Relaxed point defects in NiIr3Si4 (Pm)

Each is one defect in a periodic cell, named by the atoms that it adds and removes. Nearby atoms may have rearranged, and its site needn't be the most stable one. Unless it was free, the lattice is the bulk crystal's, which may come from another functional.

One interstitial H atom (HIr6Ni2Si8), relaxed in r2SCAN with the lattice free:
17
Lattice="10.7819 0.001 0.0852 16.1733 3.4399 0.1295 26.9813 0.0057 6.2573" pbc="T T T"
Si 15.145 1.685 0.618
Si 20.553 1.673 0.638
Ir 24.216 3.421 1.484
Ir 29.611 3.377 1.49
Ni 16.124 0.004 1.919
Ni 26.902 3.358 1.994
H 21.419 1.656 2.626
Si 23.423 1.665 2.817
Si 28.679 1.695 2.848
Si 35.959 3.395 3.811
Si 41.412 3.414 3.815
Ir 32.343 1.653 4.463
Ir 37.716 1.72 4.53
Ir 35.024 1.642 5.162
Ir 40.428 1.726 5.194
Si 44.106 3.411 5.947
Si 49.483 3.397 6.046
